Relaxed structures: Fm-3m Al(111) on P63/mmc Pm(0001)

12 cells of Al(111) on 7 of Pm(0001), with [11-2] along [5-4-10]; the film is strained by −0.6% and −0.6% in the plane and +0.7% along its normal. The learned potential PET-MAD placed the film on the substrate, for up to three pairs of terminations. DFT then relaxed up to 6 Å on each side of the interface, with the rest of the substrate held and the rest of the film rigid, and the same atoms of each slab alone.

The interface (Al72Pm28), relaxed in r2SCAN+rVV10:
100
Lattice="-1.8302 9.5102 0 -7.321 -6.3401 0 0 0 38.4" pbc="T T F"
Pm -7.306 -4.234 7.62
Pm -5.476 -1.064 7.62
Pm -1.815 -1.063 7.62
Pm -7.306 2.107 7.62
Pm -3.645 2.107 7.62
Pm -5.476 5.277 7.62
Pm -1.815 5.277 7.62
Pm -5.472 -3.179 10.478
Pm -7.302 -0.009 10.478
Pm -3.641 -0.009 10.478
Pm -9.132 3.161 10.478
Pm -5.472 3.161 10.478
Pm -1.811 3.161 10.478
Pm -3.641 6.331 10.478
Pm -7.371 -4.204 13.368
Pm -5.515 -1.027 13.404
Pm -7.372 2.134 13.438
Pm -3.705 2.155 13.403
Pm -5.514 5.305 13.435
Pm -1.871 -1.045 13.459
Pm -1.868 5.34 13.483
Pm -7.279 -2.082 16.311
Pm -5.496 1.124 16.304
Pm -1.849 1.183 16.291
Pm -7.357 4.283 16.278
Pm -3.75 -2.052 16.367
Pm -3.708 4.236 16.422
Pm -1.877 7.513 16.588
Al -5.791 -3.247 18.894
Al -3.94 2.059 18.906
Al -1.238 2.716 18.948
Al -6.913 -5.868 18.969
Al -4.991 -0.606 18.953
Al -2.241 -0.203 18.993
Al -6.873 1.612 19.005
Al -5.792 4.16 19.003
Al -7.706 -0.998 19.133
Al -4.868 6.734 19.207
Al -3.04 4.756 19.297
Al -2.209 7.351 19.488
Al -7.069 -4.261 21.307
Al -5.228 1.008 21.343
Al -2.514 1.55 21.323
Al -4.344 -3.763 21.38
Al -6.115 -1.635 21.351
Al -3.409 -1.086 21.407
Al -7.075 3.115 21.358
Al -4.348 3.622 21.438
Al -0.681 -0.516 21.501
Al -7.925 0.471 21.523
Al -1.553 4.165 21.453
Al -3.435 6.274 21.558
Al -7.345 -2.698 23.767
Al -4.599 -2.17 23.767
Al -6.43 -0.057 23.767
Al -3.684 0.472 23.767
Al -0.939 1 23.767
Al -8.26 2.057 23.767
Al -5.514 2.585 23.767
Al -2.769 3.113 23.767
Al -7.345 4.698 23.767
Al -4.599 5.227 23.767
Al -1.854 5.755 23.767
Al -3.684 7.868 23.767
Al -5.82 -3.227 26.078
Al -7.65 -1.113 26.078
Al -4.904 -0.585 26.078
Al -2.159 -0.057 26.078
Al -6.735 1.528 26.078
Al -3.989 2.057 26.078
Al -1.244 2.585 26.078
Al -8.565 3.642 26.078
Al -5.82 4.17 26.078
Al -3.074 4.698 26.078
Al -4.904 6.812 26.078
Al -2.159 7.34 26.078
Al -7.037 -4.288 28.385
Al -6.122 -1.646 28.385
Al -3.376 -1.118 28.385
Al -7.952 0.467 28.385
Al -5.207 0.996 28.385
Al -2.461 1.524 28.385
Al -7.037 3.109 28.385
Al -4.291 3.637 28.385
Al -1.546 4.166 28.385
Al -6.122 5.751 28.385
Al -3.376 6.279 28.385
Al -2.461 8.921 28.385
Al -7.344 -2.709 30.712
Al -4.599 -2.181 30.712
Al -6.429 -0.067 30.712
Al -3.684 0.461 30.712
Al -0.939 0.989 30.712
Al -8.259 2.046 30.712
Al -5.514 2.574 30.712
Al -2.769 3.103 30.712
Al -7.344 4.688 30.712
Al -4.599 5.216 30.712
Al -1.854 5.744 30.712
Al -3.684 7.858 30.712

The strained slab of Fm-3m Al(111) alone (Al72), relaxed in r2SCAN+rVV10:
72
Lattice="-1.8302 9.5102 0 -7.321 -6.3401 0 0 0 25.6" pbc="T T F"
Al -5.855 -3.44 6.959
Al -7.685 -1.327 6.959
Al -4.94 -0.798 6.959
Al -2.195 -0.27 6.959
Al -6.77 1.315 6.959
Al -4.025 1.843 6.959
Al -1.279 2.372 6.959
Al -8.6 3.428 6.959
Al -5.855 3.957 6.959
Al -3.11 4.485 6.959
Al -4.94 6.599 6.959
Al -2.195 7.127 6.959
Al -7.07 -4.498 9.305
Al -6.155 -1.857 9.305
Al -3.409 -1.328 9.305
Al -7.985 0.257 9.305
Al -5.24 0.785 9.305
Al -2.494 1.313 9.305
Al -7.07 2.898 9.305
Al -4.324 3.427 9.305
Al -1.579 3.955 9.305
Al -6.155 5.54 9.305
Al -3.409 6.068 9.305
Al -2.494 8.71 9.305
Al -7.383 -2.91 11.645
Al -4.637 -2.382 11.645
Al -6.468 -0.268 11.645
Al -3.722 0.26 11.645
Al -0.977 0.788 11.645
Al -8.298 1.845 11.645
Al -5.552 2.373 11.645
Al -2.807 2.901 11.645
Al -7.383 4.487 11.645
Al -4.637 5.015 11.645
Al -1.892 5.543 11.645
Al -3.722 7.657 11.645
Al -5.857 -3.439 13.956
Al -7.688 -1.325 13.956
Al -4.942 -0.797 13.956
Al -2.197 -0.269 13.956
Al -6.773 1.316 13.956
Al -4.027 1.845 13.956
Al -1.282 2.373 13.956
Al -8.603 3.43 13.956
Al -5.857 3.958 13.956
Al -3.112 4.487 13.956
Al -4.942 6.6 13.956
Al -2.197 7.128 13.956
Al -7.075 -4.5 16.263
Al -6.159 -1.858 16.263
Al -3.414 -1.33 16.263
Al -7.99 0.256 16.263
Al -5.244 0.784 16.263
Al -2.499 1.312 16.263
Al -7.075 2.897 16.263
Al -4.329 3.425 16.263
Al -1.584 3.954 16.263
Al -6.159 5.539 16.263
Al -3.414 6.067 16.263
Al -2.499 8.709 16.263
Al -7.382 -2.921 18.59
Al -4.637 -2.393 18.59
Al -6.467 -0.279 18.59
Al -3.722 0.249 18.59
Al -0.976 0.777 18.59
Al -8.297 1.834 18.59
Al -5.552 2.362 18.59
Al -2.807 2.891 18.59
Al -7.382 4.476 18.59
Al -4.637 5.004 18.59
Al -1.892 5.532 18.59
Al -3.722 7.646 18.59
